Relaxed structures: Pnma BaCu2S2(001) on R-3c Al2O3(0001)

2 cells of BaCu2S2(001) on 4 of Al2O3(0001), with [010] along [10-10]; the film is strained by +3.4% and +2.7% in the plane and −1.8% along its normal. The learned potential PET-MAD placed the film on the substrate, for up to three pairs of terminations. DFT then relaxed up to 6 Å on each side of the interface, with the rest of the substrate held and the rest of the film rigid, and the same atoms of each slab alone.

The interface (64 Al, 20 Ba, 40 Cu, 96 O and 40 S atoms), relaxed in r2SCAN+rVV10:
260
Lattice="0 8.2256 0 -9.4981 0 0 0 0 56" pbc="T T F"
Al -4.748 2.742 7.22
Al 0.001 2.742 7.22
Al -7.123 6.855 7.22
Al -2.374 6.855 7.22
O -6.249 0.062 7.412
O -1.5 0.062 7.412
O -8.694 1.268 7.413
O -3.945 1.268 7.413
O -6.427 2.781 7.412
O -1.678 2.781 7.412
O -8.623 4.175 7.412
O -3.874 4.175 7.412
O -6.32 5.381 7.413
O -1.571 5.381 7.413
O -8.802 6.894 7.412
O -4.053 6.894 7.412
Al -7.123 1.37 8.295
Al -2.374 1.37 8.295
Al -4.749 5.483 8.295
Al 0 5.483 8.295
Al -4.749 0 8.558
Al 0 0 8.558
Al -7.123 4.112 8.558
Al -2.374 4.112 8.558
O -7.861 0.089 9.559
O -3.112 0.089 9.559
O -5.646 1.371 9.56
O -0.896 1.371 9.56
O -7.864 2.649 9.559
O -3.115 2.649 9.559
O -5.486 4.202 9.559
O -0.737 4.202 9.559
O -8.02 5.484 9.56
O -3.271 5.484 9.56
O -5.489 6.762 9.559
O -0.74 6.762 9.559
Al -4.749 2.741 10.434
Al 0 2.741 10.434
Al -7.123 6.854 10.434
Al -2.375 6.854 10.434
Al -7.124 1.371 10.891
Al -2.375 1.371 10.891
Al -4.749 5.484 10.891
Al 0 5.484 10.891
O -8.771 1.482 11.736
O -4.022 1.482 11.736
O -6.203 2.742 11.736
O -1.454 2.742 11.736
O -8.771 4.001 11.736
O -4.022 4.001 11.736
O -6.396 5.595 11.736
O -1.647 5.595 11.736
O -8.578 6.855 11.736
O -3.829 6.855 11.736
O -6.396 8.114 11.736
O -1.647 8.114 11.736
Al -4.749 0 12.574
Al 0 0 12.574
Al -7.124 4.113 12.574
Al -2.375 4.113 12.574
Al -4.749 2.742 13.057
Al 0 2.742 13.057
Al -7.124 6.855 13.057
Al -2.375 6.855 13.057
O -8.044 0 13.895
O -3.295 0 13.895
O -5.476 1.26 13.895
O -0.727 1.26 13.895
O -7.851 2.853 13.895
O -3.102 2.853 13.895
O -5.669 4.113 13.895
O -0.92 4.113 13.895
O -7.851 5.372 13.895
O -3.102 5.372 13.895
O -5.476 6.966 13.895
O -0.727 6.966 13.895
Al -7.124 1.371 14.733
Al -2.375 1.371 14.733
Al -4.749 5.484 14.733
Al 0 5.484 14.733
Al -4.749 0 15.216
Al 0 0 15.216
Al -7.124 4.113 15.216
Al -2.375 4.113 15.216
O -6.396 0.111 16.054
O -1.647 0.111 16.054
O -8.578 1.371 16.054
O -3.829 1.371 16.054
O -6.396 2.631 16.054
O -1.647 2.631 16.054
O -8.771 4.224 16.054
O -4.022 4.224 16.054
O -6.203 5.484 16.054
O -1.454 5.484 16.054
O -8.771 6.743 16.054
O -4.022 6.743 16.054
Al -4.749 2.742 16.892
Al 0 2.742 16.892
Al -7.124 6.855 16.892
Al -2.375 6.855 16.892
Al -7.124 1.371 17.374
Al -2.375 1.371 17.374
Al -4.749 5.484 17.374
Al 0 5.484 17.374
O -5.476 1.482 18.212
O -0.727 1.482 18.212
O -8.044 2.742 18.212
O -3.295 2.742 18.212
O -5.476 4.001 18.212
O -0.727 4.001 18.212
O -7.851 5.595 18.212
O -3.102 5.595 18.212
O -5.669 6.855 18.212
O -0.92 6.855 18.212
O -7.851 8.114 18.212
O -3.102 8.114 18.212
Al -7.123 4.113 19.047
Al -2.372 4.117 19.036
Al -9.493 8.22 19.024
Al -4.755 8.224 19.061
Al -4.752 2.748 19.547
Al -0.001 2.731 19.529
Al -7.108 6.854 19.533
Al -2.387 6.864 19.528
O -8.584 4.122 20.335
O -1.661 5.371 20.31
O -8.758 6.959 20.326
O -6.214 0.016 20.388
O -1.499 0.031 20.365
O -8.743 1.254 20.381
O -6.394 2.828 20.39
O -1.671 2.832 20.382
O -3.869 4.122 20.437
O -6.386 5.385 20.399
O -4.008 6.967 20.431
O -3.987 1.285 20.456
Al -0.009 5.484 21.227
Al -7.129 1.369 21.386
Al -2.343 1.382 21.364
Al -4.768 5.498 21.439
Al -7.152 4.102 21.641
Al -2.393 4.17 21.622
Al -9.49 8.211 21.587
Al -4.766 8.215 21.677
O -0.748 6.774 22.303
O -0.781 4.216 22.365
O -5.642 1.308 22.53
O -0.866 1.305 22.492
O -7.881 2.685 22.504
O -8.051 5.427 22.517
O -5.591 4.218 22.561
O -3.211 5.468 22.598
O -5.469 6.821 22.551
O -7.941 8.222 22.602
O -3.095 2.768 22.669
O -3.236 0.098 22.762
Al -4.833 2.745 22.928
Al -0.049 2.763 22.942
Al -2.281 6.863 23.043
Al -7.085 6.743 23.102
Cu -9.458 5.413 24.216
Cu -8.658 0.373 24.481
Cu -2.924 3.115 24.639
Cu -3.708 0.213 24.754
S -0.952 7.356 25.021
S -0.59 3.363 25.092
Cu -7.688 3.786 25.43
S -6.873 5.889 25.395
Cu -5.136 2.261 25.521
S -7.194 1.564 25.681
Cu -4.603 5.723 25.891
Cu -7.872 7.576 26.557
S -3.881 3.65 26.7
S -3.994 7.684 26.898
Ba -1.277 1.288 27.091
Ba -1.325 5.409 27.149
Ba -6.206 5.517 28.526
Ba -6.148 1.436 28.568
S -8.732 7.576 28.683
S -8.752 3.472 28.774
Cu -3.319 7.623 29.195
Cu -3.306 3.498 29.319
Cu -9.361 1.412 29.914
S -2.321 1.453 29.947
Cu -9.361 5.525 29.914
S -2.321 5.565 29.947
Cu -7.739 3.525 30.804
S -5.285 3.481 30.773
Cu -7.739 7.638 30.804
S -5.285 7.593 30.773
Cu -4.339 1.404 31.495
Cu -4.339 5.516 31.495
S -8.36 1.435 32.045
S -8.36 5.548 32.045
Ba -1.502 3.481 32.124
Ba -1.502 7.594 32.124
S -3.61 1.429 33.738
Ba -6.251 3.486 33.662
S -3.61 5.542 33.738
Ba -6.251 7.599 33.662
Cu -9.09 1.411 34.291
Cu -9.09 5.524 34.291
Cu -2.991 3.525 34.979
S -0.538 3.486 35.012
Cu -2.991 7.638 34.979
S -0.538 7.598 35.012
S -7.069 1.453 35.838
S -7.069 5.566 35.838
Cu -4.609 1.42 35.87
Cu -4.609 5.533 35.87
Cu -8.012 3.528 36.56
Cu -8.012 7.641 36.56
S -3.995 3.505 37.108
S -3.995 7.618 37.108
Ba -1.351 1.455 37.191
Ba -1.351 5.568 37.191
Ba -6.101 1.449 38.725
Ba -6.101 5.562 38.725
S -8.742 3.503 38.808
S -8.742 7.616 38.808
Cu -3.266 3.526 39.357
Cu -3.266 7.639 39.357
Cu -9.361 1.412 40.045
Cu -9.361 5.525 40.045
S -2.321 1.453 40.077
S -2.321 5.565 40.077
Cu -7.739 3.525 40.935
S -5.285 3.481 40.904
Cu -7.739 7.638 40.935
S -5.285 7.593 40.904
Cu -4.339 1.404 41.626
Cu -4.339 5.516 41.626
S -8.36 1.435 42.176
S -8.36 5.548 42.176
Ba -1.502 3.481 42.254
Ba -1.502 7.594 42.254
Ba -6.184 3.48 43.759
Ba -6.184 7.593 43.759
S -3.586 1.429 43.861
S -3.586 5.542 43.861
Cu -9.127 1.426 44.393
Cu -9.127 5.539 44.393
Cu -3.031 3.495 45.139
Cu -3.031 7.608 45.139
S -0.577 3.484 45.158
S -0.577 7.597 45.158
S -7.026 1.425 45.847
S -7.026 5.537 45.847
Cu -4.562 1.419 46.026
Cu -4.562 5.532 46.026
Cu -8.086 3.482 46.542
Cu -8.086 7.595 46.542
S -3.969 3.479 47.298
S -3.969 7.592 47.298
Ba -1.261 1.427 47.442
Ba -1.261 5.54 47.442
Ba -6.403 1.427 48.666
Ba -6.403 5.54 48.666
S -8.66 3.479 48.751
S -8.66 7.592 48.751

The strained slab of Pnma BaCu2S2(001) alone (20 Ba, 40 Cu and 40 S atoms), relaxed in r2SCAN+rVV10:
100
Lattice="0 8.2256 0 -9.4981 0 0 0 0 38.4" pbc="T T F"
S -1.342 7.946 6.74
Cu -1.254 5.812 6.962
Cu -8.958 0.433 7.534
S -0.863 3.766 7.527
Cu -2.947 7.642 8.123
Cu -2.903 4.009 8.243
S -7.344 1.564 8.535
Cu -8.161 3.698 8.512
S -7.147 5.7 8.643
Cu -4.852 5.64 8.944
Cu -5.022 1.42 8.952
Cu -7.835 7.673 9.437
Ba -1.305 1.673 9.905
S -4.251 3.513 9.862
S -4.152 7.707 9.899
Ba -1.066 5.771 10.037
Ba -6.374 1.623 11.599
Ba -6.334 5.644 11.601
S -8.835 7.788 11.636
S -8.929 3.622 11.722
Cu -3.365 3.652 12.066
Cu -3.338 7.77 12.107
Cu -9.492 1.55 12.857
S -2.451 1.591 12.889
Cu -9.492 5.663 12.857
S -2.451 5.704 12.889
S -5.415 3.619 13.716
Cu -7.869 3.663 13.747
S -5.415 7.732 13.716
Cu -7.869 7.776 13.747
Cu -4.47 1.542 14.438
Cu -4.47 5.655 14.438
S -8.491 1.574 14.988
S -8.491 5.687 14.988
Ba -1.632 3.619 15.066
Ba -1.632 7.732 15.066
Ba -6.381 3.624 16.605
Ba -6.381 7.737 16.605
S -3.741 1.568 16.681
S -3.741 5.681 16.681
Cu -9.22 1.55 17.234
Cu -9.22 5.662 17.234
Cu -3.121 3.664 17.922
Cu -3.121 7.777 17.922
S -0.668 3.624 17.954
S -0.668 7.737 17.954
S -7.2 1.592 18.781
Cu -4.739 1.558 18.812
S -7.2 5.705 18.781
Cu -4.739 5.671 18.812
Cu -8.142 3.667 19.503
Cu -8.142 7.779 19.503
Ba -1.482 1.594 20.134
S -4.125 3.643 20.051
Ba -1.482 5.706 20.134
S -4.125 7.756 20.051
Ba -6.231 1.588 21.668
Ba -6.231 5.701 21.668
S -8.872 3.642 21.75
S -8.872 7.755 21.75
Cu -3.397 3.665 22.3
Cu -3.397 7.778 22.3
Cu -9.492 1.55 22.987
S -2.451 1.591 23.02
Cu -9.492 5.663 22.987
S -2.451 5.704 23.02
S -5.415 3.619 23.846
S -5.415 7.732 23.846
Cu -7.869 3.663 23.877
Cu -7.869 7.776 23.877
Cu -4.47 1.542 24.568
Cu -4.47 5.655 24.568
S -8.491 1.574 25.118
S -8.491 5.687 25.118
Ba -1.632 3.619 25.197
Ba -1.632 7.732 25.197
Ba -6.314 3.618 26.701
Ba -6.314 7.731 26.701
S -3.716 1.567 26.804
S -3.716 5.68 26.804
Cu -9.258 1.565 27.336
Cu -9.258 5.678 27.336
Cu -3.161 3.634 28.081
S -0.708 3.622 28.1
Cu -3.161 7.747 28.081
S -0.708 7.735 28.1
S -7.156 1.563 28.79
S -7.156 5.676 28.79
Cu -4.693 1.558 28.968
Cu -4.693 5.67 28.968
Cu -8.216 3.62 29.485
Cu -8.216 7.733 29.485
S -4.099 3.618 30.241
S -4.099 7.731 30.241
Ba -1.391 1.566 30.385
Ba -1.391 5.679 30.385
Ba -6.533 1.566 31.609
Ba -6.533 5.678 31.609
S -8.791 3.618 31.694
S -8.791 7.731 31.694
